Relaxed crystal structures

Pa2CrSi2 (C2/m), relaxed in r2SCAN:
{"group": "C2/m", "cell": {"a": 10.522, "b": 4.16, "c": 10.169, "beta": 119.12}, "sites": [["Pa", "4i", 0.0121, 0, 0.1882], ["Pa", "4i", 0.1935, 0, 0.6084], ["Cr", "4i", 0.2799, 0, 0.1295], ["Si", "4i", 0.3655, 0, 0.9365], ["Si", "4i", 0.4865, 0, 0.6147]]}

Pa2CrSi2 (Immm), relaxed in r2SCAN:
{"group": "Immm", "cell": {"a": 3.804, "b": 5.656, "c": 8.977}, "sites": [["Pa", "4j", 0.5, 0, 0.2805], ["Cr", "2a", 0, 0, 0], ["Si", "4h", 0.5, 0.2858, 0]]}

Pa2CrSi2 (Pbam), no spin, relaxed in r2SCAN:
{"group": "Pbam", "cell": {"a": 6.094, "b": 6.838, "c": 4.434}, "sites": [["Pa", "4g", 0.2356, 0.3715, 0], ["Cr", "2b", 0, 0, 0.5], ["Si", "4h", 0.1206, 0.6408, 0.5]]}

Pa2CrSi2 (Cmcm), relaxed in r2SCAN:
{"group": "Cmcm", "cell": {"a": 4.039, "b": 24.501, "c": 4.018}, "sites": [["Pa", "4c", 0, 0.4397, 0.25], ["Pa", "4c", 0, 0.1529, 0.25], ["Cr", "4c", 0, 0.75, 0.25], ["Si", "4c", 0, 0.0335, 0.25], ["Si", "4c", 0, 0.3147, 0.25]]}

Pa2CrSi2 (C2/c), relaxed in r2SCAN:
{"group": "C2/c", "cell": {"a": 9.673, "b": 5.65, "c": 7.338, "beta": 102.81}, "sites": [["Pa", "8f", 0.3605, 0.1316, 0.3628], ["Cr", "4e", 0, 0.1391, 0.25], ["Si", "8f", 0.1401, 0.1351, 0.0006]]}

Pa2CrSi2 (Amm2), relaxed in r2SCAN:
{"group": "Amm2", "cell": {"a": 17.815, "b": 4.139, "c": 10.549}, "sites": [["Pa", "2a", 0, 0, 0.377], ["Si", "2a", 0, 0, 0.6723], ["Pa", "4c", 0.1002, 0, 0.0731], ["Cr", "4c", 0.1308, 0, 0.7788], ["Si", "4c", 0.1642, 0, 0.3934], ["Si", "4c", 0.226, 0, 0.6021], ["Cr", "4c", 0.2606, 0, 0.2167], ["Pa", "4c", 0.2895, 0, 0.922], ["Si", "4c", 0.3884, 0, 0.3318], ["Pa", "4c", 0.39, 0, 0.6203], ["Pa", "2b", 0.5, 0, 0.9061], ["Si", "2b", 0.5, 0, 0.1886]]}

Pa2CrSi2 (C2/m), relaxed in r2SCAN:
{"group": "C2/m", "cell": {"a": 10.55, "b": 4.136, "c": 27.36, "beta": 102.21}, "sites": [["Si", "4i", 0.6155, 0, 0.0206], ["Cr", "4i", 0.2424, 0, 0.0431], ["Pa", "4i", 0.9589, 0, 0.063], ["Pa", "4i", 0.6923, 0, 0.13], ["Si", "4i", 0.3972, 0, 0.1301], ["Pa", "4i", 0.0331, 0, 0.197], ["Cr", "4i", 0.3392, 0, 0.2175], ["Si", "4i", 0.7362, 0, 0.2394], ["Si", "4i", 0.5508, 0, 0.281], ["Cr", "4i", 0.948, 0, 0.3034], ["Pa", "4i", 0.2539, 0, 0.3228], ["Si", "4i", 0.881, 0, 0.3886], ["Pa", "4i", 0.5929, 0, 0.3904], ["Pa", "4i", 0.3427, 0, 0.4625], ["Si", "4i", 0.0613, 0, 0.4629]]}

Pa2CrSi2 (Cmmm), relaxed in r2SCAN:
{"group": "Cmmm", "cell": {"a": 3.728, "b": 12.605, "c": 4.246}, "sites": [["Pa", "4j", 0, 0.3741, 0.5], ["Cr", "2a", 0, 0, 0], ["Si", "4i", 0, 0.1928, 0]]}

Pa2CrSi2 (C2/m), no spin, relaxed in r2SCAN:
{"group": "C2/m", "cell": {"a": 10.203, "b": 4.161, "c": 26.694, "beta": 101.09}, "sites": [["Si", "4i", 0.6213, 0, 0.0189], ["Cr", "4i", 0.2298, 0, 0.0408], ["Pa", "4i", 0.9386, 0, 0.0641], ["Pa", "4i", 0.6646, 0, 0.1287], ["Si", "4i", 0.3622, 0, 0.1289], ["Pa", "4i", 0.0025, 0, 0.1941], ["Cr", "4i", 0.318, 0, 0.2169], ["Si", "4i", 0.7291, 0, 0.2382], ["Si", "4i", 0.5259, 0, 0.2782], ["Cr", "4i", 0.9372, 0, 0.2989], ["Pa", "4i", 0.2465, 0, 0.3198], ["Si", "4i", 0.8818, 0, 0.3845], ["Pa", "4i", 0.5901, 0, 0.3888], ["Pa", "4i", 0.3461, 0, 0.4618], ["Si", "4i", 0.0621, 0, 0.4623]]}

Pa3Cr2Si3 (Cmcm), relaxed in r2SCAN:
{"group": "Cmcm", "cell": {"a": 4.125, "b": 10.578, "c": 13.925}, "sites": [["Pa", "8f", 0, 0.9246, 0.1209], ["Pa", "4c", 0, 0.6202, 0.25], ["Cr", "8f", 0, 0.2191, 0.0828], ["Si", "8f", 0, 0.6041, 0.0395], ["Si", "4c", 0, 0.3258, 0.25]]}
